Relaxed structures: Na3LiI4

In Na3LiI4, every I atom was replaced by Cl or Br. Each began in the structure of Na3LiI4, and the atoms and the lattice relaxed within its symmetry.

Na3LiI4 (P-43m), relaxed in LDA (GPAW):
{"group": "P-43m", "cell": {"a": 6.721}, "sites": [["I", "4e", 0.267, 0.267, 0.267], ["Li", "1b", 0.5, 0.5, 0.5], ["Na", "3d", 0, 0, 0.5]]}

Na3LiI4 (P-43m), relaxed in MS2 (GPAW):
{"group": "P-43m", "cell": {"a": 6.901}, "sites": [["I", "4e", 0.2664, 0.2664, 0.2664], ["Li", "1b", 0.5, 0.5, 0.5], ["Na", "3d", 0, 0, 0.5]]}

Na3LiI4 (P-43m), relaxed in PW91 (SIESTA):
{"group": "P-43m", "cell": {"a": 7.003}, "sites": [["I", "4e", 0.2645, 0.2645, 0.2645], ["Li", "1b", 0.5, 0.5, 0.5], ["Na", "3d", 0, 0, 0.5]]}

Na3LiCl4 (P-43m), relaxed in PBE (VASP):
{"group": "P-43m", "cell": {"a": 6.059}, "sites": [["Cl", "4e", 0.2687, 0.2687, 0.2687], ["Li", "1b", 0.5, 0.5, 0.5], ["Na", "3d", 0, 0, 0.5]]}

Na3LiCl4 (P-43m), relaxed in LDA (GPAW):
{"group": "P-43m", "cell": {"a": 5.851}, "sites": [["Cl", "4e", 0.2689, 0.2689, 0.2689], ["Li", "1b", 0.5, 0.5, 0.5], ["Na", "3d", 0, 0, 0.5]]}

Na3LiCl4 (P-43m), relaxed in MS2 (GPAW):
{"group": "P-43m", "cell": {"a": 5.969}, "sites": [["Cl", "4e", 0.2685, 0.2685, 0.2685], ["Li", "1b", 0.5, 0.5, 0.5], ["Na", "3d", 0, 0, 0.5]]}

Na3LiBr4 (P-43m), relaxed in PBE (VASP):
{"group": "P-43m", "cell": {"a": 6.437}, "sites": [["Br", "4e", 0.2677, 0.2677, 0.2677], ["Li", "1b", 0.5, 0.5, 0.5], ["Na", "3d", 0, 0, 0.5]]}

Na3LiBr4 (P-43m), relaxed in LDA (GPAW):
{"group": "P-43m", "cell": {"a": 6.207}, "sites": [["Br", "4e", 0.268, 0.268, 0.268], ["Li", "1b", 0.5, 0.5, 0.5], ["Na", "3d", 0, 0, 0.5]]}

Na3LiBr4 (P-43m), relaxed in MS2 (GPAW):
{"group": "P-43m", "cell": {"a": 6.353}, "sites": [["Br", "4e", 0.2675, 0.2675, 0.2675], ["Li", "1b", 0.5, 0.5, 0.5], ["Na", "3d", 0, 0, 0.5]]}

Na3LiBr4 (P-43m), relaxed in PW91 (SIESTA):
{"group": "P-43m", "cell": {"a": 6.469}, "sites": [["Br", "4e", 0.2657, 0.2657, 0.2657], ["Li", "1b", 0.5, 0.5, 0.5], ["Na", "3d", 0, 0, 0.5]]}
